Relaxed structures: Fm-3m Ca(111) on Pm-3m AuZn(111)

9 cells of Ca(111) on 7 of AuZn(111), with [01-1] along [2-31]; the film is strained by −0.3% and −0.3% in the plane and +0.1% along its normal. The learned potential PET-MAD placed the film on the substrate, for up to three pairs of terminations. DFT then relaxed up to 6 Å on each side of the interface, with the rest of the substrate held and the rest of the film rigid, and the same atoms of each slab alone.

The interface (Au49Ca36Zn49), relaxed in r2SCAN+rVV10:
134
Lattice="-2.2202 11.5366 0 -8.8809 -7.691 0 0 0 35.84" pbc="T T F"
Zn -8.878 -2.568 6.538
Zn -4.438 -2.568 6.538
Zn -6.658 1.278 6.538
Zn -2.218 1.277 6.538
Zn -8.878 5.123 6.538
Zn -4.438 5.123 6.538
Zn -2.218 8.969 6.538
Au -6.658 -3.85 7.121
Au -8.878 -0.005 7.121
Au -4.438 -0.005 7.121
Au -11.098 3.841 7.121
Au -6.658 3.841 7.121
Au -2.217 3.841 7.121
Au -4.438 7.686 7.121
Zn -8.877 -5.131 7.873
Zn -6.657 -1.285 7.873
Zn -2.217 -1.285 7.873
Zn -8.877 2.56 7.873
Zn -4.437 2.56 7.873
Zn -6.657 6.406 7.873
Zn -2.217 6.406 7.873
Au -8.883 -2.572 9.183
Au -4.442 -2.572 9.183
Au -6.662 1.274 9.183
Au -2.222 1.274 9.183
Au -8.883 5.119 9.183
Au -4.442 5.119 9.183
Au -2.222 8.965 9.183
Zn -6.663 -3.85 9.901
Zn -8.883 -0.005 9.901
Zn -4.443 -0.005 9.901
Zn -6.663 3.841 9.901
Zn -2.222 3.841 9.901
Zn -4.443 7.686 9.901
Zn -2.222 11.532 9.901
Au -8.884 -5.133 10.795
Au -6.664 -1.287 10.795
Au -2.223 -1.287 10.795
Au -8.884 2.559 10.795
Au -4.444 2.559 10.795
Au -6.664 6.404 10.795
Au -2.223 6.404 10.795
Zn -8.881 -2.564 11.769
Zn -4.44 -2.564 11.769
Zn -6.661 1.282 11.769
Zn -2.22 1.282 11.769
Zn -8.881 5.127 11.769
Zn -4.44 5.127 11.769
Zn -2.22 8.973 11.769
Au -6.661 -3.845 12.676
Au -8.881 0 12.676
Au -4.44 0 12.676
Au 0 0 12.676
Au -6.661 3.846 12.676
Au -2.22 3.845 12.676
Au -4.44 7.691 12.676
Zn -8.815 2.55 13.548
Zn -4.454 2.604 13.533
Zn -6.68 6.361 13.532
Zn -8.875 -5.095 13.557
Zn -6.678 -1.313 13.553
Zn -2.202 -1.284 13.626
Zn -2.172 6.39 13.557
Au -4.398 -2.594 14.366
Au -2.236 1.273 14.366
Au -2.196 8.996 14.364
Au -6.57 1.177 14.538
Au -8.973 5.113 14.545
Au -8.859 -2.56 14.579
Au -4.368 5.221 14.55
Zn -6.643 3.833 15.19
Zn -6.597 -3.828 15.44
Zn -8.886 0.041 15.436
Zn -2.211 3.82 15.433
Zn -4.301 -0.123 15.452
Zn -0.149 -0.026 15.455
Zn -4.361 7.844 15.457
Au -4.479 2.498 16.247
Au -6.539 6.406 16.239
Au -8.809 -5.071 16.331
Au -6.692 -1.232 16.348
Au -8.911 2.686 16.271
Au -2.178 6.349 16.355
Zn -4.281 -2.512 16.916
Zn -2.23 1.157 16.918
Zn -2.316 9.076 16.909
Zn -8.853 -2.552 17.347
Zn -6.844 1.268 17.292
Zn -4.272 5.001 17.31
Zn -8.807 5.365 17.316
Au -2.201 -1.266 17.72
Au -6.636 3.885 17.736
Au -8.683 -7.488 18.201
Au -6.271 -3.523 18.179
Au -4.655 0.109 18.182
Au -9.284 0.22 18.166
Au -2.147 3.401 18.167
Au -4.377 7.465 18.208
Ca -8.369 -4.778 19.625
Ca -7.17 -0.985 19.623
Ca -4.792 2.718 19.601
Ca -8.568 2.85 19.596
Ca -2.163 5.849 19.619
Ca -6.575 6.059 19.616
Ca -2.68 9.192 19.947
Ca -4.026 -2.207 19.95
Ca -2.128 0.805 19.95
Ca -8.127 -6.593 22.962
Ca -8.864 -2.535 23.039
Ca -5.717 0.137 22.963
Ca -3.872 6.557 22.956
Ca -5.357 -3.813 23.09
Ca -9.501 1.148 23.09
Ca -2.853 2.766 23.09
Ca -6.645 3.878 23.069
Ca -2.206 -1.245 23.254
Ca -6.644 -2.097 26.275
Ca -3.684 0.467 26.275
Ca -7.384 1.749 26.275
Ca -0.724 3.031 26.275
Ca -4.424 4.312 26.275
Ca -8.124 5.594 26.275
Ca -1.464 6.876 26.275
Ca -5.164 8.158 26.275
Ca -2.204 10.722 26.275
Ca -7.389 -4.231 29.42
Ca -4.429 -1.668 29.42
Ca -8.13 -0.386 29.42
Ca -1.469 0.896 29.42
Ca -5.169 2.178 29.42
Ca -8.87 3.46 29.42
Ca -2.209 4.742 29.42
Ca -5.909 6.023 29.42
Ca -2.949 8.587 29.42

The strained slab of Fm-3m Ca(111) alone (Ca36), relaxed in r2SCAN+rVV10:
36
Lattice="-2.2202 11.5366 0 -8.8809 -7.691 0 0 0 23.04" pbc="T T F"
Ca -7.397 -4.246 6.791
Ca -4.433 -1.683 6.788
Ca -8.133 -0.401 6.793
Ca -1.474 0.882 6.79
Ca -5.174 2.165 6.789
Ca -8.875 3.445 6.786
Ca -2.215 4.729 6.789
Ca -5.917 6.01 6.789
Ca -2.954 8.574 6.786
Ca -8.13 -6.387 9.913
Ca -5.174 -3.821 9.916
Ca -8.873 -2.541 9.919
Ca -2.211 -1.259 9.915
Ca -5.911 0.023 9.916
Ca -9.612 1.305 9.914
Ca -2.95 2.588 9.915
Ca -6.652 3.868 9.916
Ca -3.693 6.433 9.914
Ca -6.65 -2.118 13.109
Ca -3.69 0.446 13.109
Ca -7.39 1.728 13.109
Ca -0.73 3.01 13.109
Ca -4.43 4.292 13.109
Ca -8.13 5.574 13.109
Ca -1.47 6.855 13.109
Ca -5.17 8.137 13.109
Ca -2.21 10.701 13.109
Ca -7.395 -4.252 16.254
Ca -4.435 -1.688 16.254
Ca -8.135 -0.407 16.254
Ca -1.475 0.875 16.254
Ca -5.175 2.157 16.254
Ca -8.875 3.439 16.254
Ca -2.215 4.721 16.254
Ca -5.915 6.003 16.254
Ca -2.955 8.566 16.254

The interface (Au49Ca36Zn49), relaxed in r2SCAN+rVV10:
134
Lattice="-2.2202 11.5366 0 -8.8809 -7.691 0 0 0 36" pbc="T T F"
Au -8.879 -5.132 6.51
Au -6.658 -1.286 6.51
Au -2.218 -1.286 6.51
Au -8.879 2.559 6.51
Au -4.438 2.559 6.51
Au -6.658 6.405 6.51
Au -2.218 6.405 6.51
Zn -8.879 -2.566 6.916
Zn -4.439 -2.566 6.916
Zn -6.659 1.279 6.916
Zn -2.218 1.279 6.916
Zn -8.879 5.125 6.916
Zn -4.439 5.125 6.916
Zn -2.218 8.97 6.916
Au -6.66 -3.85 7.886
Au -8.881 -0.005 7.886
Au -4.44 -0.005 7.886
Au -6.66 3.841 7.886
Au -2.22 3.841 7.886
Au -4.44 7.686 7.886
Au -2.22 11.532 7.886
Zn -8.886 -5.13 9.061
Zn -6.666 -1.285 9.061
Zn -2.226 -1.285 9.061
Zn -8.886 2.561 9.061
Zn -4.446 2.561 9.061
Zn -6.666 6.406 9.061
Zn -2.226 6.406 9.061
Au -8.886 -2.567 9.796
Au -4.445 -2.567 9.796
Au -6.666 1.279 9.796
Au -2.225 1.279 9.796
Au -8.886 5.124 9.796
Au -4.446 5.124 9.796
Au -2.225 8.97 9.796
Zn -6.664 -3.845 10.697
Zn -8.884 0.001 10.697
Zn -4.444 0 10.697
Zn -0.003 0.001 10.697
Zn -6.664 3.846 10.697
Zn -2.223 3.846 10.697
Zn -4.444 7.692 10.697
Au -8.881 -5.127 11.657
Au -6.661 -1.282 11.657
Au -2.22 -1.282 11.657
Au -8.881 2.564 11.657
Au -4.44 2.564 11.657
Au -6.661 6.409 11.657
Au -2.22 6.409 11.657
Zn -8.881 -2.564 12.564
Zn -4.44 -2.564 12.564
Zn -6.661 1.282 12.564
Zn -2.22 1.282 12.564
Zn -8.881 5.127 12.564
Zn -4.44 5.127 12.564
Zn -2.22 8.973 12.564
Au -0.013 0.022 13.34
Au -6.647 -3.839 13.423
Au -4.436 -0.003 13.41
Au -6.644 3.844 13.4
Au -2.22 3.85 13.397
Au -4.445 7.695 13.415
Au -8.875 -0.021 13.455
Zn -8.939 -5.157 14.444
Zn -8.918 2.712 14.398
Zn -2.039 -1.339 14.471
Zn -6.633 -1.242 14.464
Zn -4.477 2.48 14.482
Zn -2.187 6.34 14.469
Zn -6.634 6.446 14.498
Au -4.422 5.023 15.11
Au -8.835 -2.654 15.232
Au -4.251 -2.477 15.225
Au -2.263 1.204 15.198
Au -8.903 5.27 15.239
Au -1.995 8.857 15.226
Au -6.863 1.412 15.28
Zn -11.016 3.837 16.002
Zn -6.425 -3.53 16.128
Zn -4.803 0.086 16.103
Zn -4.21 7.554 16.137
Zn -2.196 3.694 16.189
Zn -6.796 4.052 16.179
Zn -8.762 -0.257 16.285
Au -3.724 9.913 17.32
Au -5.05 2.647 17.53
Au -1.963 6.018 17.48
Au -6.401 6.939 17.511
Au -6.655 -1.263 17.639
Zn -4.448 5.18 17.631
Zn -6.677 -5.443 17.707
Zn -8.554 -3.478 17.733
Zn -3.055 0.945 17.665
Zn -3.982 -1.724 17.791
Zn -7.71 1.703 17.771
Au -0.675 1.806 17.796
Zn -10.367 1.035 17.853
Au -9.411 3.665 18.119
Ca -2.642 3.551 19.438
Ca -3.939 7.53 19.426
Ca -6.723 4.473 19.482
Ca -5.637 -3.206 19.739
Ca -8.907 -1.201 19.676
Ca -5.47 0.635 19.678
Ca -1.795 -0.397 19.967
Ca -8.131 -5.653 20.278
Ca -9.434 2.171 20.501
Ca -4.363 5.203 22.964
Ca -9.522 -3.709 23.144
Ca -2.956 -2.467 23.055
Ca -6.637 -1.183 23.09
Ca -3.53 1.398 23.094
Ca -8.023 6.418 23.207
Ca -1.517 7.729 23.248
Ca -7.206 2.609 23.267
Ca -8.817 -7.632 23.402
Ca -7.313 -3.333 26.381
Ca -4.353 -0.769 26.381
Ca -8.053 0.512 26.381
Ca -1.393 1.794 26.381
Ca -5.093 3.076 26.381
Ca -8.793 4.358 26.381
Ca -2.133 5.64 26.381
Ca -5.833 6.922 26.381
Ca -2.873 9.485 26.381
Ca -8.058 -5.468 29.527
Ca -5.098 -2.904 29.527
Ca -8.798 -1.622 29.527
Ca -2.138 -0.34 29.527
Ca -5.838 0.942 29.527
Ca -9.538 2.224 29.527
Ca -2.878 3.505 29.527
Ca -6.578 4.787 29.527
Ca -3.618 7.351 29.527
